Relaxed structures from a DFT study of S at the Σ7 (111) twist grain boundary in fcc Cu

They can include metastable forms and reference structures, such as a clean host or a free molecule. Learned potentials proposed many of the starting structures, and made any amorphous part.

A periodic cell (Cu272S), relaxed in r2SCAN with the first 42 atoms held:
273
Lattice="10.0342 5.7932 0 -10.0342 5.7932 0 0.9193 1.8469 27.0566" pbc="T T T"
Cu -2.649 2.04 0.041
Cu -4.966 2.892 0.038
Cu 1.723 2.892 0.038
Cu -0.711 3.716 0.015
Cu 5.978 3.716 0.015
Cu -7.898 6.226 0.034
Cu -1.209 6.226 0.034
Cu 5.481 6.226 0.034
Cu -5.994 7.833 0.041
Cu 0.696 7.833 0.041
Cu -1.621 8.685 0.038
Cu 2.634 9.509 0.015
Cu -0.296 1.278 0.087
Cu -3.052 4.601 0.088
Cu 3.637 4.601 0.088
Cu -5.489 5.315 0.107
Cu 1.201 5.315 0.107
Cu 7.89 5.315 0.107
Cu -3.64 7.071 0.087
Cu 3.049 7.071 0.087
Cu 0.293 10.394 0.088
Cu 1.228 2.668 24.914
Cu -2.705 5.989 24.91
Cu 3.984 5.988 24.91
Cu -4.551 7.746 24.891
Cu 2.138 7.746 24.891
Cu 8.828 7.746 24.891
Cu -2.117 8.461 24.914
Cu 4.572 8.461 24.914
Cu 0.64 11.782 24.91
Cu 3.565 3.552 24.982
Cu -0.69 4.374 24.962
Cu -5.063 5.232 24.956
Cu 1.626 5.232 24.956
Cu -6.964 6.836 24.963
Cu -0.274 6.836 24.963
Cu 6.415 6.836 24.963
Cu 0.22 9.345 24.982
Cu 6.91 9.345 24.982
Cu -4.034 10.167 24.962
Cu 2.655 10.167 24.962
Cu -1.718 11.024 24.956
Cu 2.647 1.797 2.12
Cu 0.264 2.642 2.11
Cu -2.125 3.446 2.107
Cu 4.565 3.445 2.108
Cu -4.508 4.275 2.133
Cu 2.183 4.277 2.135
Cu -6.926 5.108 2.116
Cu -0.236 5.109 2.116
Cu 6.453 5.107 2.117
Cu -9.301 5.954 2.13
Cu -2.612 5.952 2.129
Cu 4.077 5.952 2.131
Cu -5.008 6.76 2.133
Cu 1.682 6.76 2.135
Cu 8.37 6.76 2.134
Cu -0.697 7.59 2.119
Cu 5.991 7.589 2.119
Cu -3.08 8.435 2.11
Cu 3.609 8.435 2.111
Cu 1.22 9.238 2.109
Cu -1.163 10.069 2.135
Cu 1.227 1.538 4.183
Cu -1.162 2.359 4.178
Cu -3.549 3.182 4.182
Cu 3.142 3.183 4.185
Cu -5.943 4.015 4.182
Cu 0.749 4.018 4.182
Cu -1.645 4.84 4.179
Cu 5.045 4.838 4.181
Cu -4.031 5.667 4.187
Cu 2.66 5.668 4.193
Cu 9.35 5.667 4.189
Cu -6.423 6.494 4.184
Cu 0.267 6.494 4.186
Cu 6.955 6.493 4.184
Cu -2.119 7.328 4.181
Cu 4.569 7.328 4.183
Cu -4.505 8.151 4.179
Cu 2.184 8.151 4.182
Cu -0.202 8.974 4.185
Cu -2.597 9.808 4.183
Cu 1.7 10.633 4.18
Cu -0.196 1.266 6.238
Cu -2.587 2.089 6.245
Cu 1.717 2.923 6.25
Cu -0.675 3.748 6.24
Cu -3.065 4.571 6.242
Cu -5.454 5.4 6.245
Cu 7.926 5.399 6.245
Cu -7.844 6.23 6.242
Cu -1.153 6.227 6.243
Cu 5.534 6.226 6.244
Cu -3.541 7.055 6.243
Cu -5.928 7.882 6.246
Cu -1.63 8.708 6.245
Cu 5.057 8.71 6.244
Cu -4.02 9.537 6.244
Cu 2.668 9.538 6.245
Cu 0.282 10.362 6.25
Cu 3.625 4.572 6.251
Cu 1.238 5.402 6.254
Cu 3.148 7.056 6.251
Cu 0.762 7.88 6.252
Cu 0.29 2.653 8.302
Cu -2.096 3.477 8.301
Cu 4.589 3.473 8.31
Cu -4.489 4.298 8.301
Cu 2.206 4.31 8.326
Cu -6.877 5.136 8.301
Cu -0.184 5.134 8.307
Cu 6.505 5.131 8.302
Cu -2.576 5.956 8.301
Cu 4.111 5.96 8.314
Cu -4.962 6.786 8.309
Cu 1.732 6.788 8.327
Cu 8.42 6.788 8.3
Cu -7.352 7.615 8.307
Cu -0.663 7.61 8.308
Cu 6.021 7.61 8.307
Cu -3.057 8.44 8.307
Cu 3.63 8.441 8.313
Cu 1.248 9.263 8.321
Cu -1.144 10.09 8.306
Cu 0.766 11.756 8.297
Cu 1.734 10.671 10.349
Cu 1.251 1.562 10.355
Cu -1.133 2.389 10.371
Cu -3.509 3.198 10.358
Cu 3.165 3.199 10.383
Cu 0.779 4.039 10.372
Cu -1.597 4.867 10.363
Cu 5.092 4.861 10.354
Cu -3.997 5.669 10.358
Cu 2.705 5.696 10.411
Cu -6.374 6.52 10.374
Cu 0.316 6.515 10.376
Cu 7.021 6.517 10.354
Cu -2.092 7.345 10.356
Cu 4.592 7.351 10.378
Cu -4.486 8.177 10.379
Cu 2.215 8.173 10.416
Cu -0.182 8.986 10.379
Cu -2.571 9.825 10.371
Cu 4.117 9.838 10.353
Cu -0.653 11.465 10.358
Cu -0.207 1.235 12.383
Cu -2.958 4.573 12.421
Cu 3.736 4.564 12.413
Cu -7.809 6.321 12.4
Cu -1.106 6.304 12.402
Cu 5.621 6.289 12.355
Cu -3.553 7.026 12.382
Cu -1.657 8.732 12.44
Cu 5.091 8.787 12.379
Cu 2.694 9.614 12.417
Cu 0.369 10.356 12.415
Cu 1.702 2.954 12.45
Cu -0.639 3.771 12.452
Cu -5.407 5.392 12.456
Cu 1.293 5.382 12.459
Cu 7.984 5.376 12.461
Cu 3.172 7.067 12.519
Cu -5.911 7.893 12.475
Cu 0.768 7.895 12.468
Cu 7.474 7.896 12.464
Cu -3.989 9.565 12.46
Cu 3.985 9.834 14.543
Cu 2.575 2.33 14.598
Cu -1.788 3.215 14.579
Cu 0.625 4.033 14.576
Cu 2.93 4.845 14.619
Cu -3.732 4.892 14.631
Cu -1.326 5.628 14.644
Cu 5.403 5.592 14.617
Cu -5.568 6.539 14.595
Cu 1.041 6.531 14.589
Cu 7.808 6.549 14.592
Cu -0.786 8.147 14.599
Cu 5.928 8.133 14.568
Cu -5.13 8.997 14.585
Cu 1.516 9.045 14.554
Cu -2.696 9.833 14.569
Cu -0.383 10.711 14.63
Cu 2.048 11.43 14.646
Cu 0.202 1.594 14.667
Cu -3.148 7.387 14.663
S 3.618 7.366 14.798
Cu -0.324 2.957 16.679
Cu 2.065 3.752 16.674
Cu -2.235 4.594 16.692
Cu 4.456 4.564 16.697
Cu -6.512 5.422 16.666
Cu 0.168 5.422 16.672
Cu 6.869 5.425 16.666
Cu 2.536 6.24 16.694
Cu -4.135 6.269 16.688
Cu 9.246 6.264 16.69
Cu -8.427 7.075 16.697
Cu -1.744 7.074 16.694
Cu 4.985 7.063 16.724
Cu -6.044 7.899 16.681
Cu 0.621 7.914 16.683
Cu 7.34 7.913 16.677
Cu -3.657 8.752 16.674
Cu 3.012 8.768 16.677
Cu -1.279 9.56 16.669
Cu 5.431 9.575 16.686
Cu 1.105 10.387 16.686
Cu 1.129 2.677 18.747
Cu -0.78 4.334 18.747
Cu 5.913 4.336 18.745
Cu -5.075 5.167 18.748
Cu 1.612 5.161 18.741
Cu -6.988 6.815 18.748
Cu 6.395 6.814 18.748
Cu 2.088 7.649 18.74
Cu 8.78 7.647 18.748
Cu -4.6 7.651 18.745
Cu -2.211 8.474 18.743
Cu 4.477 8.475 18.745
Cu 0.174 9.299 18.75
Cu 2.57 10.129 18.737
Cu -1.728 10.955 18.743
Cu -3.168 3.502 18.753
Cu 3.516 3.5 18.753
Cu -2.69 5.988 18.752
Cu 3.998 5.983 18.754
Cu -0.3 6.814 18.75
Cu 0.656 11.781 18.752
Cu -1.721 3.239 20.815
Cu 0.673 4.074 20.806
Cu -3.63 4.896 20.815
Cu 3.059 4.896 20.817
Cu -1.243 5.72 20.815
Cu 5.445 5.721 20.815
Cu -5.545 6.557 20.811
Cu 1.145 6.557 20.809
Cu 7.832 6.556 20.808
Cu -3.154 7.382 20.806
Cu 3.535 7.381 20.809
Cu 10.225 7.38 20.809
Cu -7.459 8.208 20.817
Cu -0.767 8.21 20.815
Cu 5.92 8.208 20.817
Cu -5.066 9.035 20.812
Cu 1.625 9.035 20.811
Cu -2.672 9.868 20.808
Cu 4.018 9.867 20.809
Cu -0.285 10.691 20.817
Cu 2.103 11.513 20.809
Cu -0.259 2.988 22.861
Cu 2.121 3.816 22.889
Cu -2.178 4.62 22.886
Cu 4.511 4.62 22.886
Cu 0.204 5.465 22.877
Cu 6.894 5.466 22.878
Cu -4.105 6.295 22.864
Cu 2.585 6.294 22.865
Cu -8.398 7.103 22.868
Cu -1.709 7.104 22.868
Cu 4.98 7.104 22.87
Cu -6.022 7.948 22.882
Cu 0.668 7.948 22.882
Cu 7.357 7.948 22.883
Cu -3.605 8.782 22.861
Cu 3.085 8.781 22.862
Cu -1.223 9.611 22.887
Cu 5.467 9.61 22.889
Cu 1.168 10.415 22.886
Cu 3.549 11.26 22.877
Cu -0.761 12.089 22.864

A periodic cell (Cu272S), relaxed in r2SCAN with the first 42 atoms held:
273
Lattice="10.0342 5.7932 0 -10.0342 5.7932 0 0.9193 1.8469 27.0566" pbc="T T T"
Cu -2.649 2.04 0.041
Cu -4.966 2.892 0.038
Cu 1.723 2.892 0.038
Cu -0.711 3.716 0.015
Cu 5.978 3.716 0.015
Cu -7.898 6.226 0.034
Cu -1.209 6.226 0.034
Cu 5.481 6.226 0.034
Cu -5.994 7.833 0.041
Cu 0.696 7.833 0.041
Cu -1.621 8.685 0.038
Cu 2.634 9.509 0.015
Cu -0.296 1.278 0.087
Cu -3.052 4.601 0.088
Cu 3.637 4.601 0.088
Cu -5.489 5.315 0.107
Cu 1.201 5.315 0.107
Cu 7.89 5.315 0.107
Cu -3.64 7.071 0.087
Cu 3.049 7.071 0.087
Cu 0.293 10.394 0.088
Cu 1.228 2.668 24.914
Cu -2.705 5.989 24.91
Cu 3.984 5.988 24.91
Cu -4.551 7.746 24.891
Cu 2.138 7.746 24.891
Cu 8.828 7.746 24.891
Cu -2.117 8.461 24.914
Cu 4.572 8.461 24.914
Cu 0.64 11.782 24.91
Cu 3.565 3.552 24.982
Cu -0.69 4.374 24.962
Cu -5.063 5.232 24.956
Cu 1.626 5.232 24.956
Cu -6.964 6.836 24.963
Cu -0.274 6.836 24.963
Cu 6.415 6.836 24.963
Cu 0.22 9.345 24.982
Cu 6.91 9.345 24.982
Cu -4.034 10.167 24.962
Cu 2.655 10.167 24.962
Cu -1.718 11.024 24.956
Cu 2.618 1.796 2.119
Cu 0.235 2.642 2.111
Cu -2.153 3.446 2.11
Cu 4.536 3.445 2.109
Cu -4.536 4.275 2.135
Cu 2.154 4.275 2.135
Cu -6.954 5.107 2.113
Cu -0.264 5.107 2.114
Cu 6.426 5.107 2.113
Cu -9.331 5.953 2.13
Cu -2.641 5.952 2.13
Cu 4.049 5.952 2.13
Cu -5.036 6.761 2.132
Cu 1.653 6.76 2.132
Cu 8.342 6.761 2.131
Cu -0.727 7.589 2.119
Cu 5.962 7.589 2.12
Cu -3.109 8.435 2.111
Cu 3.58 8.435 2.111
Cu 1.191 9.238 2.109
Cu -1.191 10.068 2.135
Cu 1.17 1.536 4.182
Cu -1.217 2.359 4.18
Cu -3.602 3.181 4.186
Cu 3.086 3.181 4.185
Cu -5.997 4.016 4.181
Cu 0.693 4.016 4.183
Cu -1.699 4.841 4.181
Cu 4.991 4.838 4.178
Cu -4.086 5.669 4.19
Cu 2.605 5.668 4.189
Cu 9.293 5.669 4.188
Cu -6.478 6.494 4.183
Cu 0.212 6.494 4.185
Cu 6.901 6.492 4.184
Cu -2.175 7.328 4.183
Cu 4.515 7.328 4.183
Cu -4.561 8.152 4.181
Cu 2.128 8.151 4.18
Cu -0.259 8.975 4.184
Cu -2.652 9.808 4.183
Cu 1.645 10.633 4.178
Cu -0.28 1.263 6.244
Cu 1.632 2.916 6.247
Cu -0.759 3.746 6.242
Cu 5.932 3.744 6.245
Cu -3.146 4.57 6.243
Cu 3.544 4.568 6.245
Cu -5.536 5.399 6.25
Cu 1.156 5.398 6.247
Cu 7.845 5.397 6.248
Cu -7.926 6.227 6.241
Cu -1.234 6.229 6.249
Cu 5.453 6.226 6.242
Cu -3.623 7.055 6.245
Cu 3.066 7.056 6.244
Cu -6.011 7.88 6.248
Cu 0.678 7.881 6.248
Cu 7.367 7.879 6.249
Cu -1.712 8.709 6.248
Cu 4.977 8.71 6.243
Cu 2.586 9.539 6.242
Cu 0.197 10.363 6.243
Cu 0.178 2.654 8.304
Cu -2.209 3.478 8.308
Cu 4.486 3.473 8.312
Cu -4.592 4.299 8.306
Cu 2.098 4.296 8.31
Cu -6.977 5.134 8.307
Cu -0.288 5.132 8.308
Cu 6.396 5.131 8.305
Cu -2.682 5.958 8.302
Cu 4.006 5.958 8.302
Cu -5.067 6.788 8.313
Cu 1.621 6.782 8.309
Cu 8.306 6.788 8.313
Cu -7.459 7.61 8.311
Cu -0.769 7.611 8.317
Cu 5.916 7.611 8.308
Cu -3.164 8.441 8.307
Cu 3.527 8.445 8.303
Cu 1.137 9.267 8.312
Cu -1.251 10.091 8.311
Cu 0.659 11.756 8.3
Cu 1.644 10.674 10.33
Cu 1.118 1.585 10.358
Cu -1.274 2.398 10.38
Cu -3.664 3.193 10.375
Cu 3.039 3.191 10.382
Cu 0.652 4.043 10.374
Cu -1.729 4.866 10.357
Cu 4.952 4.869 10.36
Cu -4.128 5.676 10.361
Cu 2.56 5.673 10.365
Cu -6.504 6.518 10.389
Cu 0.184 6.521 10.387
Cu 6.864 6.521 10.381
Cu -2.237 7.346 10.367
Cu 4.459 7.348 10.36
Cu -4.619 8.175 10.385
Cu 2.089 8.161 10.368
Cu -0.332 8.967 10.377
Cu -2.721 9.821 10.371
Cu 3.997 9.822 10.378
Cu -0.807 11.495 10.351
S 0.266 10.373 12.249
Cu -3.134 4.551 12.386
Cu 3.549 4.554 12.393
Cu -7.967 6.344 12.437
Cu -1.287 6.3 12.405
Cu 5.371 6.312 12.406
Cu -3.727 7.014 12.419
Cu 2.959 7.045 12.416
Cu 9.622 7.083 12.426
Cu 1.56 2.939 12.466
Cu -0.768 3.809 12.456
Cu -5.567 5.384 12.46
Cu 1.127 5.396 12.458
Cu 7.733 5.402 12.459
Cu -6.04 7.898 12.485
Cu 0.639 7.9 12.511
Cu 7.316 7.904 12.477
Cu -1.833 8.683 12.495
Cu 4.901 8.724 12.47
Cu -4.132 9.58 12.457
Cu 2.581 9.596 12.487
Cu -0.203 10.66 14.53
Cu 0.357 1.579 14.641
Cu 2.672 2.362 14.593
Cu -1.675 3.187 14.598
Cu 0.746 4.041 14.576
Cu 5.544 5.627 14.65
Cu 1.248 6.541 14.598
Cu 7.949 6.55 14.592
Cu -5.427 6.555 14.591
Cu -3.01 7.373 14.64
Cu 3.696 7.361 14.636
Cu -0.681 8.11 14.632
Cu 6.02 8.156 14.598
Cu -5.034 8.995 14.61
Cu -2.607 9.833 14.582
Cu 4.098 9.83 14.587
Cu -3.588 4.903 14.664
Cu 3.098 4.904 14.667
Cu -1.159 5.611 14.652
Cu 1.715 8.941 14.672
Cu 2.24 11.437 14.701
Cu 9.362 6.242 16.642
Cu -1.161 9.558 16.635
Cu -0.213 2.947 16.668
Cu 2.171 3.76 16.674
Cu -2.126 4.582 16.697
Cu 4.563 4.592 16.697
Cu -6.39 5.42 16.699
Cu 0.282 5.418 16.679
Cu 6.974 5.423 16.675
Cu -4.029 6.265 16.693
Cu 2.66 6.268 16.694
Cu -8.319 7.076 16.701
Cu -1.642 7.061 16.704
Cu 5.061 7.072 16.691
Cu -5.946 7.906 16.683
Cu 0.74 7.894 16.701
Cu 7.438 7.9 16.681
Cu -3.559 8.746 16.673
Cu 3.148 8.741 16.695
Cu 5.526 9.55 16.68
Cu 1.215 10.379 16.678
Cu 1.213 2.678 18.744
Cu 3.601 3.504 18.749
Cu -0.695 4.329 18.748
Cu 1.696 5.159 18.747
Cu 6.473 6.811 18.748
Cu -4.519 7.647 18.747
Cu 8.864 7.636 18.729
Cu -2.128 8.474 18.732
Cu 0.253 9.296 18.745
Cu -4.038 10.126 18.746
Cu 2.646 10.127 18.748
Cu -1.644 10.951 18.729
Cu 0.736 11.777 18.743
Cu -3.086 3.498 18.754
Cu -4.989 5.157 18.755
Cu -2.609 5.981 18.758
Cu 4.083 5.987 18.754
Cu -6.906 6.813 18.754
Cu -0.22 6.809 18.755
Cu 2.169 7.646 18.752
Cu 4.562 8.469 18.752
Cu -1.665 3.234 20.809
Cu 0.728 4.071 20.81
Cu -3.575 4.893 20.823
Cu 3.114 4.896 20.818
Cu -1.19 5.717 20.816
Cu 5.502 5.718 20.814
Cu -5.491 6.553 20.813
Cu 1.197 6.553 20.811
Cu 7.889 6.551 20.803
Cu -3.098 7.38 20.803
Cu 3.588 7.379 20.809
Cu 10.279 7.378 20.801
Cu -7.404 8.207 20.814
Cu -0.716 8.207 20.813
Cu 5.976 8.206 20.818
Cu -5.011 9.033 20.813
Cu 1.675 9.033 20.814
Cu -2.616 9.865 20.805
Cu 4.07 9.866 20.811
Cu -0.231 10.689 20.811
Cu 2.155 11.513 20.814
Cu -0.231 2.985 22.862
Cu 2.15 3.817 22.889
Cu -2.148 4.617 22.887
Cu 4.541 4.619 22.888
Cu 0.231 5.464 22.877
Cu 6.922 5.463 22.876
Cu -4.076 6.295 22.864
Cu 2.612 6.295 22.865
Cu -8.372 7.103 22.868
Cu -1.681 7.103 22.869
Cu 5.008 7.102 22.869
Cu -5.995 7.947 22.881
Cu 0.694 7.947 22.881
Cu 7.385 7.945 22.881
Cu -3.575 8.779 22.861
Cu 3.112 8.78 22.863
Cu -1.194 9.609 22.887
Cu 5.494 9.608 22.891
Cu 1.194 10.413 22.887
Cu 3.576 11.258 22.878
Cu -0.732 12.087 22.861

A periodic cell (Cu272S), relaxed in r2SCAN with the first 42 atoms held:
273
Lattice="10.0342 5.7932 0 -10.0342 5.7932 0 0.9193 1.8469 27.0566" pbc="T T T"
Cu -2.649 2.04 0.041
Cu -4.966 2.892 0.038
Cu 1.723 2.892 0.038
Cu -0.711 3.716 0.015
Cu 5.978 3.716 0.015
Cu -7.898 6.226 0.034
Cu -1.209 6.226 0.034
Cu 5.481 6.226 0.034
Cu -5.994 7.833 0.041
Cu 0.696 7.833 0.041
Cu -1.621 8.685 0.038
Cu 2.634 9.509 0.015
Cu -0.296 1.278 0.087
Cu -3.052 4.601 0.088
Cu 3.637 4.601 0.088
Cu -5.489 5.315 0.107
Cu 1.201 5.315 0.107
Cu 7.89 5.315 0.107
Cu -3.64 7.071 0.087
Cu 3.049 7.071 0.087
Cu 0.293 10.394 0.088
Cu 1.228 2.668 24.914
Cu -2.705 5.989 24.91
Cu 3.984 5.988 24.91
Cu -4.551 7.746 24.891
Cu 2.138 7.746 24.891
Cu 8.828 7.746 24.891
Cu -2.117 8.461 24.914
Cu 4.572 8.461 24.914
Cu 0.64 11.782 24.91
Cu 3.565 3.552 24.982
Cu -0.69 4.374 24.962
Cu -5.063 5.232 24.956
Cu 1.626 5.232 24.956
Cu -6.964 6.836 24.963
Cu -0.274 6.836 24.963
Cu 6.415 6.836 24.963
Cu 0.22 9.345 24.982
Cu 6.91 9.345 24.982
Cu -4.034 10.167 24.962
Cu 2.655 10.167 24.962
Cu -1.718 11.024 24.956
Cu 2.62 1.796 2.119
Cu 0.237 2.642 2.111
Cu -2.151 3.446 2.109
Cu 4.538 3.445 2.108
Cu -4.535 4.275 2.135
Cu 2.155 4.275 2.135
Cu -6.953 5.107 2.114
Cu -0.262 5.108 2.115
Cu 6.428 5.107 2.113
Cu -9.328 5.952 2.131
Cu -2.639 5.952 2.13
Cu 4.051 5.953 2.129
Cu -5.035 6.761 2.132
Cu 1.655 6.76 2.133
Cu 8.345 6.76 2.132
Cu -0.724 7.59 2.12
Cu 5.964 7.59 2.119
Cu -3.107 8.435 2.11
Cu 3.582 8.435 2.112
Cu 1.193 9.238 2.11
Cu -1.189 10.068 2.136
Cu 1.174 1.535 4.183
Cu -1.213 2.357 4.179
Cu -3.6 3.18 4.183
Cu 3.089 3.181 4.183
Cu -5.996 4.015 4.182
Cu 0.696 4.015 4.181
Cu -1.696 4.841 4.18
Cu 4.994 4.838 4.177
Cu -4.085 5.668 4.189
Cu 2.608 5.668 4.189
Cu 9.298 5.667 4.19
Cu -6.476 6.493 4.184
Cu 0.215 6.494 4.186
Cu 6.904 6.491 4.183
Cu -2.171 7.328 4.182
Cu 4.518 7.328 4.182
Cu -4.558 8.151 4.179
Cu 2.131 8.151 4.182
Cu -0.255 8.975 4.187
Cu -2.649 9.808 4.181
Cu 1.648 10.632 4.182
Cu -0.272 1.262 6.244
Cu -2.661 2.085 6.245
Cu 1.638 2.917 6.245
Cu -0.753 3.746 6.24
Cu 5.937 3.744 6.241
Cu -3.143 4.57 6.239
Cu 3.55 4.569 6.243
Cu 1.161 5.4 6.247
Cu 7.851 5.397 6.246
Cu -7.921 6.226 6.247
Cu -1.23 6.23 6.248
Cu 5.459 6.225 6.24
Cu -3.62 7.055 6.243
Cu 3.071 7.055 6.245
Cu -6.007 7.881 6.245
Cu -1.707 8.709 6.247
Cu 4.98 8.71 6.242
Cu 2.589 9.538 6.25
Cu -5.535 5.399 6.251
Cu 0.682 7.882 6.253
Cu 0.204 10.363 6.251
Cu 0.186 2.651 8.299
Cu -2.206 3.478 8.299
Cu 4.489 3.474 8.308
Cu -4.593 4.298 8.304
Cu 2.103 4.298 8.307
Cu -6.986 5.129 8.321
Cu -0.284 5.133 8.305
Cu 6.405 5.13 8.3
Cu -2.68 5.954 8.298
Cu 4.012 5.957 8.301
Cu -5.067 6.785 8.309
Cu 1.626 6.786 8.311
Cu 8.317 6.782 8.309
Cu -7.454 7.61 8.306
Cu -0.764 7.617 8.322
Cu 5.919 7.612 8.3
Cu -3.16 8.439 8.302
Cu 3.529 8.442 8.307
Cu 1.14 9.27 8.327
Cu -1.241 10.089 8.315
Cu 0.665 11.748 8.31
Cu 1.123 1.56 10.347
Cu -1.272 2.401 10.354
Cu -3.656 3.195 10.372
Cu 3.043 3.187 10.377
Cu 0.661 4.031 10.368
Cu -1.721 4.868 10.356
Cu 4.97 4.865 10.356
Cu -4.125 5.675 10.359
Cu 2.57 5.677 10.36
Cu -6.499 6.514 10.377
Cu 0.193 6.517 10.379
Cu 6.868 6.527 10.357
Cu -2.225 7.338 10.35
Cu 4.464 7.35 10.361
Cu -4.606 8.177 10.379
Cu 2.085 8.179 10.382
Cu -0.302 8.997 10.419
Cu -2.692 9.817 10.355
Cu 3.998 9.825 10.372
Cu 1.598 10.658 10.404
Cu -0.78 11.467 10.378
Cu -3.119 4.556 12.388
Cu 3.571 4.551 12.386
Cu 1.149 5.379 12.443
Cu 7.764 5.404 12.389
Cu -7.964 6.326 12.389
Cu -1.268 6.305 12.401
Cu 5.396 6.311 12.404
Cu -3.71 7.02 12.409
Cu 2.98 7.036 12.412
Cu 9.664 7.09 12.351
Cu -1.79 8.697 12.43
Cu -4.104 9.582 12.448
Cu 1.582 2.928 12.461
Cu -0.755 3.808 12.452
Cu -5.558 5.383 12.456
Cu -6.022 7.897 12.477
Cu 0.667 7.896 12.474
Cu 7.345 7.902 12.464
Cu 4.923 8.723 12.459
Cu 2.585 9.595 12.453
Cu 0.175 10.375 12.519
Cu -2.598 9.813 14.538
Cu 0.36 1.6 14.601
Cu 2.686 2.354 14.589
Cu -1.678 3.184 14.593
Cu 0.749 4.032 14.566
Cu -1.169 5.595 14.645
Cu 5.552 5.617 14.648
Cu -5.433 6.548 14.588
Cu 1.251 6.52 14.587
Cu 7.946 6.545 14.56
Cu -3.019 7.361 14.638
Cu 3.699 7.35 14.635
Cu -0.683 8.062 14.562
Cu 6.027 8.137 14.588
Cu 1.709 8.922 14.6
Cu -5.018 8.99 14.596
Cu 4.103 9.811 14.574
Cu 2.244 11.405 14.635
Cu -3.598 4.891 14.664
Cu 3.105 4.896 14.659
S -0.226 10.759 14.796
Cu -0.216 2.955 16.661
Cu 2.169 3.764 16.67
Cu -2.135 4.586 16.697
Cu 4.556 4.586 16.693
Cu -6.398 5.421 16.678
Cu 0.277 5.412 16.674
Cu 6.951 5.422 16.688
Cu -4.034 6.261 16.694
Cu 2.662 6.26 16.69
Cu 9.346 6.297 16.721
Cu -8.303 7.092 16.695
Cu -1.638 7.062 16.687
Cu 5.052 7.069 16.69
Cu -5.939 7.909 16.678
Cu 0.747 7.875 16.686
Cu 7.428 7.902 16.676
Cu -3.558 8.746 16.661
Cu 3.135 8.739 16.671
Cu -1.176 9.527 16.667
Cu 5.518 9.544 16.676
Cu 1.247 10.376 16.712
Cu 1.209 2.68 18.742
Cu 3.595 3.501 18.748
Cu -0.701 4.334 18.745
Cu -4.994 5.157 18.748
Cu 1.69 5.161 18.744
Cu -4.524 7.646 18.743
Cu 2.167 7.644 18.748
Cu 8.857 7.65 18.744
Cu -2.136 8.472 18.733
Cu 4.556 8.468 18.744
Cu 0.252 9.292 18.747
Cu -4.046 10.124 18.748
Cu 2.649 10.124 18.747
Cu -1.651 10.951 18.743
Cu -3.093 3.502 18.752
Cu -2.611 5.985 18.753
Cu 4.079 5.986 18.752
Cu -6.905 6.811 18.751
Cu -0.224 6.81 18.751
Cu 6.47 6.814 18.751
Cu 0.741 11.782 18.757
Cu -1.668 3.239 20.811
Cu 0.725 4.072 20.809
Cu -3.576 4.895 20.819
Cu 3.112 4.896 20.816
Cu -1.191 5.718 20.816
Cu 5.5 5.719 20.814
Cu -5.492 6.553 20.811
Cu 1.195 6.554 20.809
Cu 7.887 6.554 20.811
Cu -3.1 7.381 20.8
Cu 3.588 7.379 20.807
Cu 10.278 7.379 20.808
Cu -7.406 8.206 20.812
Cu -0.717 8.207 20.813
Cu 5.973 8.208 20.817
Cu -5.014 9.031 20.813
Cu 1.675 9.032 20.813
Cu -2.618 9.866 20.808
Cu 4.07 9.865 20.808
Cu -0.231 10.688 20.82
Cu 2.156 11.511 20.816
Cu -0.232 2.987 22.863
Cu 2.149 3.816 22.888
Cu -2.15 4.619 22.887
Cu 4.54 4.619 22.886
Cu 0.231 5.464 22.876
Cu 6.921 5.464 22.877
Cu -4.077 6.296 22.862
Cu 2.611 6.295 22.863
Cu -8.371 7.102 22.869
Cu -1.683 7.103 22.868
Cu 5.007 7.103 22.869
Cu -5.996 7.947 22.881
Cu 0.693 7.947 22.88
Cu 7.383 7.948 22.882
Cu -3.577 8.779 22.862
Cu 3.112 8.78 22.862
Cu -1.195 9.608 22.889
Cu 5.493 9.61 22.889
Cu 1.196 10.412 22.889
Cu 3.577 11.258 22.878
Cu -0.733 12.088 22.865
